Relaxed structures from a DFT study of the reaction Cl* + H* → HCl(g) (recombinative desorption) at two bonded surface atoms (Ge-Cl and Ge-H) on otherwise H-covered Si(110)

They can include metastable forms and reference structures, such as a clean host or a free molecule. Learned potentials proposed many of the starting structures, and made any amorphous part.

A slab (ClGe2H23Si58), relaxed in r2SCAN+rVV10 with the first 24 atoms held:
84
Lattice="11.5311 0 0 0 10.8716 0 0 0 25" pbc="T T F"
H 0 0.499 6
H 3.844 0.499 6
H 7.687 0.499 6
H 1.922 3.578 6
H 5.766 3.578 6
H 9.609 3.578 6
H 0 5.934 6
H 3.844 5.934 6
H 7.687 5.934 6
H 1.922 9.014 6
H 5.766 9.014 6
H 9.609 9.014 6
Si 0 1.359 7.217
Si 3.844 1.359 7.217
Si 7.687 1.359 7.217
Si 1.922 2.718 7.217
Si 5.766 2.718 7.217
Si 9.609 2.718 7.217
Si 0 6.795 7.217
Si 3.844 6.795 7.217
Si 7.687 6.795 7.217
Si 1.922 8.154 7.217
Si 5.766 8.154 7.217
Si 9.609 8.154 7.217
Si 0 0.001 9.129
Si 3.845 0.001 9.131
Si 7.685 0.001 9.131
Si 1.924 4.077 9.13
Si 5.765 4.078 9.131
Si 9.607 4.077 9.128
Si -0.001 5.429 9.125
Si 3.844 5.436 9.132
Si 7.687 5.435 9.131
Si 1.922 9.515 9.128
Si 5.765 9.513 9.132
Si 9.609 9.516 9.127
Si 0 1.368 11.043
Si 9.607 2.722 11.05
Si 7.69 6.795 11.049
Si 11.528 6.786 11.041
Si 1.915 8.145 11.037
Si 5.766 8.149 11.049
Si 9.614 8.15 11.037
Si 3.844 1.36 11.053
Si 7.686 1.363 11.051
Si 1.923 2.721 11.053
Si 5.765 2.722 11.056
Si 3.841 6.794 11.052
Si 1.906 9.505 12.948
Si 9.622 9.513 12.95
Si 3.836 10.839 12.946
Si 0.001 0.012 12.959
Si 1.919 4.08 12.974
Si 5.767 4.115 12.96
Si 9.606 4.077 12.973
Si 11.528 5.439 12.97
Si 3.833 5.45 12.986
Si 7.698 5.454 12.982
Si 5.767 9.498 12.974
Si 7.692 10.855 12.955
Ge 5.791 2.646 14.849
Ge 3.782 1.315 14.911
Si 7.75 1.312 14.887
Si 11.524 1.367 14.88
Si 1.885 2.733 14.897
Si 9.615 2.714 14.887
Si 3.83 6.821 14.897
Si 7.704 6.823 14.894
Si 11.529 6.813 14.876
Si 5.766 8.143 14.897
Si 1.913 8.163 14.869
Si 9.618 8.168 14.868
H 7.727 0.448 16.104
H 11.526 0.489 16.09
H 1.889 3.601 16.112
H 9.602 3.577 16.105
H 11.526 5.942 16.09
H 3.784 5.959 16.112
H 7.756 5.962 16.109
H 1.898 9.05 16.072
H 5.767 9.036 16.096
H 9.63 9.052 16.073
H 3.808 0.425 16.161
Cl 5.805 3.838 16.702
